Relaxed structures from a DFT study of an adlayer of PF3 on Rh(211)

They can include metastable forms and reference structures, such as a clean host or a free molecule. Learned potentials proposed many of the starting structures, and made any amorphous part.

A slab (F24P8Rh72), relaxed in rev-vdW-DF2 with the first 36 atoms held:
104
Lattice="10.4379 0 0 -2.0876 10.227 0 0 0 25" pbc="T T F"
Rh 9.394 0.852 6
Rh 7.307 2.557 6
Rh 5.219 4.261 6
Rh 3.131 5.966 6
Rh 1.044 7.67 6
Rh -1.044 9.375 6
Rh 3.479 0 6.778
Rh 1.392 1.704 6.778
Rh -0.696 3.409 6.778
Rh 7.654 5.114 6.778
Rh 5.567 6.818 6.778
Rh 3.479 8.523 6.778
Rh 5.915 0.852 7.556
Rh 3.827 2.557 7.556
Rh 1.74 4.261 7.556
Rh -0.348 5.966 7.556
Rh 8.002 7.67 7.556
Rh 5.915 9.375 7.556
Rh 0 0 8.334
Rh 8.35 1.704 8.334
Rh 6.263 3.409 8.334
Rh 4.175 5.114 8.334
Rh 2.088 6.818 8.334
Rh 0 8.523 8.334
Rh 2.436 0.852 9.112
Rh 0.348 2.557 9.112
Rh 8.698 4.261 9.112
Rh 6.611 5.966 9.112
Rh 4.523 7.67 9.112
Rh 2.436 9.375 9.112
Rh 6.959 0 9.89
Rh 4.871 1.704 9.89
Rh 2.783 3.409 9.89
Rh 0.696 5.114 9.89
Rh -1.392 6.818 9.89
Rh 6.959 8.523 9.89
Rh 9.371 0.828 10.648
Rh 7.295 2.526 10.64
Rh 5.203 4.239 10.621
Rh 3.108 5.941 10.648
Rh 1.032 7.64 10.64
Rh -1.059 9.353 10.621
Rh 1.385 1.699 11.384
Rh 9.735 3.39 11.4
Rh 7.652 5.1 11.389
Rh 5.56 6.812 11.384
Rh 3.473 8.503 11.4
Rh 1.389 10.213 11.389
Rh 5.895 0.869 12.247
Rh 3.825 2.562 12.24
Rh -0.367 5.983 12.247
Rh 8 7.676 12.24
Rh 1.732 4.247 12.288
Rh 5.907 9.36 12.288
Rh 6.282 3.425 12.922
Rh 4.175 5.076 12.943
Rh 0.019 8.539 12.922
Rh 8.35 10.19 12.942
Rh 8.356 1.651 13.063
Rh 2.094 6.764 13.063
Rh 2.448 0.839 13.648
Rh 8.683 4.28 13.648
Rh 6.624 5.952 13.648
Rh 2.42 9.393 13.648
Rh 0.365 2.546 13.659
Rh 4.54 7.659 13.659
Rh 4.979 1.963 14.601
Rh -1.283 7.076 14.6
Rh 0.584 5.063 14.744
Rh 4.759 10.177 14.743
Rh 2.642 3.221 14.78
Rh 6.817 8.335 14.78
P 8.464 1.265 15.486
F 10.101 1.345 15.531
P 2.202 6.377 15.488
F 3.839 6.454 15.532
F 8.155 2.829 15.737
F 6.276 4.705 15.741
F 1.894 7.942 15.736
F 0.016 9.819 15.74
P 5.41 3.433 16.159
P -0.851 8.547 16.157
P -0.451 4.805 16.674
P 3.726 9.918 16.674
F 8.44 5.045 16.774
F 2.179 10.157 16.776
P 2.374 2.633 16.9
P 6.552 7.747 16.9
F 4.383 4.327 16.981
F -1.878 9.442 16.979
F 8.509 1.002 17.063
F 2.245 6.116 17.065
F 1.363 1.532 17.349
F 5.541 6.646 17.35
F 6.256 3.039 17.425
F -0.459 3.399 17.384
F -0.005 8.154 17.424
F 3.72 8.512 17.383
F 3.59 2.061 17.739
F 7.768 7.177 17.739
F 6.204 0.522 17.939
F -0.061 5.637 17.939
F 1.992 3.73 17.957
F 6.17 8.845 17.957

A slab (F24P8Rh72), relaxed in rev-vdW-DF2 with the first 36 atoms held:
104
Lattice="10.4379 0 0 -2.0876 10.227 0 0 0 25" pbc="T T F"
Rh 9.394 0.852 6
Rh 7.307 2.557 6
Rh 5.219 4.261 6
Rh 3.131 5.966 6
Rh 1.044 7.67 6
Rh -1.044 9.375 6
Rh 3.479 0 6.778
Rh 1.392 1.704 6.778
Rh -0.696 3.409 6.778
Rh 7.654 5.114 6.778
Rh 5.567 6.818 6.778
Rh 3.479 8.523 6.778
Rh 5.915 0.852 7.556
Rh 3.827 2.557 7.556
Rh 1.74 4.261 7.556
Rh -0.348 5.966 7.556
Rh 8.002 7.67 7.556
Rh 5.915 9.375 7.556
Rh 0 0 8.334
Rh 8.35 1.704 8.334
Rh 6.263 3.409 8.334
Rh 4.175 5.114 8.334
Rh 2.088 6.818 8.334
Rh 0 8.523 8.334
Rh 2.436 0.852 9.112
Rh 0.348 2.557 9.112
Rh 8.698 4.261 9.112
Rh 6.611 5.966 9.112
Rh 4.523 7.67 9.112
Rh 2.436 9.375 9.112
Rh 6.959 0 9.89
Rh 4.871 1.704 9.89
Rh 2.783 3.409 9.89
Rh 0.696 5.114 9.89
Rh -1.392 6.818 9.89
Rh 6.959 8.523 9.89
Rh 9.387 0.835 10.635
Rh 7.297 2.56 10.632
Rh 3.124 5.948 10.635
Rh 1.034 7.673 10.632
Rh 5.221 4.252 10.657
Rh -1.042 9.366 10.657
Rh 1.388 1.688 11.392
Rh 9.729 3.393 11.392
Rh 7.654 5.099 11.439
Rh 5.563 6.802 11.392
Rh 3.466 8.507 11.392
Rh 1.391 10.212 11.439
Rh 5.896 0.857 12.213
Rh 1.758 4.254 12.192
Rh -0.367 5.971 12.214
Rh 5.933 9.367 12.193
Rh 3.831 2.542 12.305
Rh 8.006 7.655 12.305
Rh 8.356 1.687 12.947
Rh 2.093 6.8 12.946
Rh 6.253 3.375 12.984
Rh 4.158 5.091 12.987
Rh -0.01 8.488 12.984
Rh 8.333 10.204 12.987
Rh 0.344 2.564 13.648
Rh 4.52 7.677 13.648
Rh 2.418 0.854 13.769
Rh 8.69 4.21 13.839
Rh 6.593 5.967 13.769
Rh 2.427 9.323 13.839
Rh 0.697 5.082 14.399
Rh 4.873 10.196 14.399
Rh 4.853 1.637 14.686
Rh 2.721 3.411 14.653
Rh 9.028 6.75 14.685
Rh 6.897 8.524 14.653
P 1.551 0.355 15.62
P 5.724 5.469 15.62
P 8.662 3.273 15.752
P 2.401 8.387 15.752
F 0.027 0.62 15.916
F 7.897 1.905 15.921
F 5.722 3.932 15.946
F 4.201 5.734 15.916
F 1.637 7.017 15.921
F -0.54 9.045 15.945
F -0.484 2.848 16.529
F 3.694 7.963 16.528
P 5.274 1.361 16.911
P 2.578 3.864 16.854
P -0.989 6.474 16.911
P 6.754 8.978 16.854
F 2.041 0.816 17.026
F 8.001 3.99 16.987
F 6.214 5.93 17.026
F 1.739 9.102 16.987
F 6.117 0.066 17.249
F -0.147 5.179 17.25
F 8.584 0.179 17.463
F 2.319 5.29 17.465
F 3.9 3.643 17.701
F 8.076 8.759 17.7
F 6.166 2.341 17.757
F 1.61 3.103 17.826
F -0.095 7.453 17.757
F 5.786 8.218 17.827
F 4.201 1.148 18.038
F 8.376 6.262 18.038

A slab (F27P9Rh72), relaxed in rev-vdW-DF2 with the first 36 atoms held:
108
Lattice="10.4379 0 0 -2.0876 10.227 0 0 0 25" pbc="T T F"
Rh 9.394 0.852 6
Rh 7.307 2.557 6
Rh 5.219 4.261 6
Rh 3.131 5.966 6
Rh 1.044 7.67 6
Rh -1.044 9.375 6
Rh 3.479 0 6.778
Rh 1.392 1.704 6.778
Rh -0.696 3.409 6.778
Rh 7.654 5.114 6.778
Rh 5.567 6.818 6.778
Rh 3.479 8.523 6.778
Rh 5.915 0.852 7.556
Rh 3.827 2.557 7.556
Rh 1.74 4.261 7.556
Rh -0.348 5.966 7.556
Rh 8.002 7.67 7.556
Rh 5.915 9.375 7.556
Rh 0 0 8.334
Rh 8.35 1.704 8.334
Rh 6.263 3.409 8.334
Rh 4.175 5.114 8.334
Rh 2.088 6.818 8.334
Rh 0 8.523 8.334
Rh 2.436 0.852 9.112
Rh 0.348 2.557 9.112
Rh 8.698 4.261 9.112
Rh 6.611 5.966 9.112
Rh 4.523 7.67 9.112
Rh 2.436 9.375 9.112
Rh 6.959 0 9.89
Rh 4.871 1.704 9.89
Rh 2.783 3.409 9.89
Rh 0.696 5.114 9.89
Rh -1.392 6.818 9.89
Rh 6.959 8.523 9.89
Rh 9.398 0.848 10.634
Rh 7.305 2.545 10.635
Rh 5.203 4.245 10.634
Rh 3.128 5.973 10.632
Rh 1.031 7.666 10.666
Rh -1.057 9.349 10.672
Rh 1.382 1.695 11.39
Rh 9.726 3.395 11.416
Rh 7.657 5.095 11.41
Rh 5.567 6.787 11.396
Rh 3.474 8.513 11.4
Rh 1.378 10.205 11.429
Rh 5.894 0.854 12.236
Rh 3.829 2.525 12.201
Rh 1.741 4.277 12.185
Rh 7.978 7.66 12.232
Rh 5.929 9.368 12.176
Rh -0.349 5.962 12.312
Rh 8.328 1.662 12.976
Rh 6.23 3.404 12.979
Rh 4.174 5.103 12.952
Rh -0.017 8.509 13.015
Rh 8.344 10.171 13.043
Rh 2.067 6.782 13.093
Rh 0.395 2.543 13.74
Rh 6.56 6.036 13.725
Rh 4.548 7.645 13.69
Rh 2.549 0.844 13.771
Rh 8.637 4.236 13.787
Rh 2.392 9.378 13.796
Rh 2.789 3.419 14.389
Rh 4.853 10.127 14.366
Rh 0.594 4.975 14.631
Rh 8.923 6.774 14.6
P -0.075 0.857 15.048
P 7.087 3.454 15.188
P 2.895 7.499 15.244
F 6.617 9.228 15.345
F 6.321 2.054 15.569
F 5.982 4.461 15.787
F 3.332 6.098 15.954
F 1.45 7.496 15.956
Rh 3.743 0.342 16.146
F 9.255 1.292 16.115
F 0.793 0.117 16.167
F 3.549 8.342 16.521
F 7.869 3.396 16.576
Rh 6.2 7.68 16.608
F 3.872 3.514 16.704
P 0.761 4.206 16.689
P 8.732 6.954 16.838
F 1.271 2.705 16.879
P 4.005 2.072 17.358
F -0.226 6.565 17.35
F 7.186 0.26 17.493
F -0.442 4.024 17.672
F 1.754 4.881 17.702
F 8.124 5.84 17.818
F -1.654 8.248 17.77
F 5.412 2.251 18.025
P 5.96 9.313 18.067
P 1.492 9.616 18.13
P 5.578 6.35 18.224
F 5.678 4.798 18.296
F 1.586 8.092 18.459
F 7.175 10.135 18.598
F 3.163 2.366 18.659
F 4.086 6.504 18.682
F 0.155 9.932 18.887
F 2.504 10.101 19.246
F 5.2 9.116 19.425
F 6.271 6.651 19.606

A slab (F27P9Rh72), relaxed in rev-vdW-DF2 with the first 36 atoms held:
108
Lattice="10.4379 0 0 -2.0876 10.227 0 0 0 25" pbc="T T F"
Rh 9.394 0.852 6
Rh 7.307 2.557 6
Rh 5.219 4.261 6
Rh 3.131 5.966 6
Rh 1.044 7.67 6
Rh -1.044 9.375 6
Rh 3.479 0 6.778
Rh 1.392 1.704 6.778
Rh -0.696 3.409 6.778
Rh 7.654 5.114 6.778
Rh 5.567 6.818 6.778
Rh 3.479 8.523 6.778
Rh 5.915 0.852 7.556
Rh 3.827 2.557 7.556
Rh 1.74 4.261 7.556
Rh -0.348 5.966 7.556
Rh 8.002 7.67 7.556
Rh 5.915 9.375 7.556
Rh 0 0 8.334
Rh 8.35 1.704 8.334
Rh 6.263 3.409 8.334
Rh 4.175 5.114 8.334
Rh 2.088 6.818 8.334
Rh 0 8.523 8.334
Rh 2.436 0.852 9.112
Rh 0.348 2.557 9.112
Rh 8.698 4.261 9.112
Rh 6.611 5.966 9.112
Rh 4.523 7.67 9.112
Rh 2.436 9.375 9.112
Rh 6.959 0 9.89
Rh 4.871 1.704 9.89
Rh 2.783 3.409 9.89
Rh 0.696 5.114 9.89
Rh -1.392 6.818 9.89
Rh 6.959 8.523 9.89
Rh 9.375 0.838 10.649
Rh 7.31 2.54 10.623
Rh 5.203 4.249 10.623
Rh 3.116 5.963 10.639
Rh 1.039 7.656 10.641
Rh -1.061 9.359 10.634
Rh 1.382 1.7 11.397
Rh 9.735 3.409 11.42
Rh 7.647 5.111 11.389
Rh 5.553 6.82 11.384
Rh 3.492 8.519 11.409
Rh 1.375 10.216 11.393
Rh 5.941 0.856 12.239
Rh 3.85 2.535 12.201
Rh 7.991 7.682 12.24
Rh 1.728 4.258 12.273
Rh -0.367 5.956 12.276
Rh 5.909 9.366 12.36
Rh 8.337 1.677 12.943
Rh 6.236 3.395 12.885
Rh -2.064 10.209 12.915
Rh 4.135 5.07 12.957
Rh 2.066 6.8 12.956
Rh 0.001 8.519 12.964
Rh 6.558 5.991 13.607
Rh 2.52 0.848 13.695
Rh 4.482 7.595 13.748
Rh 2.443 9.429 13.664
Rh 0.333 2.52 13.806
Rh 8.643 4.26 13.791
Rh 2.792 3.274 14.505
Rh 0.621 5.033 14.636
Rh -1.385 6.908 14.583
Rh 6.615 7.981 15.234
Rh 4.743 9.909 15.168
P 7.315 3.92 15.423
F 6.54 2.537 15.526
F 2.03 7.135 15.531
F 9.742 0.055 15.573
P -0.171 1.562 15.609
F 5.998 4.817 15.607
P 3.196 8.313 15.594
F -0.252 9.537 15.848
Rh 3.731 1.225 16.177
P -0.899 8.156 16.293
F 3.622 4.985 16.356
F 9.06 2.118 16.452
F 2.159 9.213 16.544
P 3.688 3.394 16.655
F 0.787 1.344 16.821
P 0.463 4.959 16.836
F 7.72 4.072 16.93
F 3.776 7.609 16.916
P 7.058 0.329 17.299
P 6.366 7.16 17.292
F 0.21 7.791 17.34
F 8.6 8.813 17.401
F 5.049 3.516 17.457
F 0.37 3.596 17.608
F -0.795 5.547 17.552
F 1.534 5.671 17.725
F 5.42 5.996 17.696
F 6.775 1.758 17.887
F 8.478 0.19 17.973
F 2.782 3.512 17.958
F 7.635 6.553 17.977
P 3.426 0.913 18.41
F 4.115 9.789 18.375
F 5.987 8.1 18.484
F 2.025 1.229 19.041
F 1.464 9.679 18.967
F 4.322 1.655 19.464

A slab (F27P9Rh72), relaxed in rev-vdW-DF2 with the first 36 atoms held:
108
Lattice="10.4379 0 0 -2.0876 10.227 0 0 0 25" pbc="T T F"
Rh 9.394 0.852 6
Rh 7.307 2.557 6
Rh 5.219 4.261 6
Rh 3.131 5.966 6
Rh 1.044 7.67 6
Rh -1.044 9.375 6
Rh 3.479 0 6.778
Rh 1.392 1.704 6.778
Rh -0.696 3.409 6.778
Rh 7.654 5.114 6.778
Rh 5.567 6.818 6.778
Rh 3.479 8.523 6.778
Rh 5.915 0.852 7.556
Rh 3.827 2.557 7.556
Rh 1.74 4.261 7.556
Rh -0.348 5.966 7.556
Rh 8.002 7.67 7.556
Rh 5.915 9.375 7.556
Rh 0 0 8.334
Rh 8.35 1.704 8.334
Rh 6.263 3.409 8.334
Rh 4.175 5.114 8.334
Rh 2.088 6.818 8.334
Rh 0 8.523 8.334
Rh 2.436 0.852 9.112
Rh 0.348 2.557 9.112
Rh 8.698 4.261 9.112
Rh 6.611 5.966 9.112
Rh 4.523 7.67 9.112
Rh 2.436 9.375 9.112
Rh 6.959 0 9.89
Rh 4.871 1.704 9.89
Rh 2.783 3.409 9.89
Rh 0.696 5.114 9.89
Rh -1.392 6.818 9.89
Rh 6.959 8.523 9.89
Rh 9.394 0.845 10.644
Rh 7.306 2.546 10.626
Rh 5.202 4.246 10.639
Rh 3.125 5.973 10.637
Rh 1.03 7.666 10.658
Rh -1.064 9.363 10.671
Rh 1.38 1.701 11.388
Rh 9.721 3.4 11.427
Rh 7.655 5.101 11.395
Rh 5.553 6.802 11.396
Rh 3.465 8.522 11.411
Rh 1.382 10.203 11.42
Rh 5.899 0.86 12.231
Rh 3.83 2.533 12.207
Rh 1.754 4.278 12.212
Rh 7.98 7.68 12.204
Rh 5.919 9.384 12.235
Rh -0.345 5.946 12.252
Rh 6.231 3.416 12.922
Rh 8.315 1.677 12.964
Rh 4.171 5.098 12.981
Rh -0.023 8.516 13.002
Rh 2.064 6.794 13.084
Rh 8.311 10.166 13.105
Rh 2.472 0.811 13.689
Rh 0.388 2.575 13.741
Rh 6.577 5.995 13.653
Rh 4.557 7.684 13.687
Rh 8.616 4.207 13.857
Rh 2.366 9.419 13.855
Rh 4.795 10.215 14.427
Rh 2.812 3.288 14.469
Rh 9.016 6.779 14.457
Rh 0.64 5.011 14.576
P -0.118 0.946 15.066
P 2.78 7.512 15.196
P 7.494 3.84 15.634
F 6.462 2.634 15.678
F 3.328 6.128 15.826
Rh 3.85 0.949 15.959
F 1.399 7.477 16.037
F 9.114 1.181 16.079
F 0.844 0.455 16.236
F 6.476 4.941 16.154
P 8.331 7.571 16.341
F 7.236 8.725 16.285
F 6.882 0.227 16.52
F 3.529 8.26 16.597
P 0.631 4.697 16.736
F 4.203 4.131 16.803
F 8.162 3.551 17.025
P 4.106 2.642 17.284
F 0.464 3.234 17.304
F -1.071 8.273 17.294
F 7.61 6.741 17.48
F -0.491 5.398 17.601
F 1.82 5.145 17.662
P 1.422 10.118 17.881
Rh 4.879 9.086 18.02
F 5.428 2.652 18.147
F 1.438 8.593 18.27
F 2.112 0.238 18.514
F 3.092 2.868 18.47
F 4.351 6.119 18.91
F 8.305 1.518 19.009
F 4.39 0.369 19.117
P 6.109 10.216 19.309
F 7.634 9.868 19.413
P 4.791 7.521 19.453
F 6.072 7.095 20.258
F 3.8 7.638 20.665
F 7.872 0.047 20.844
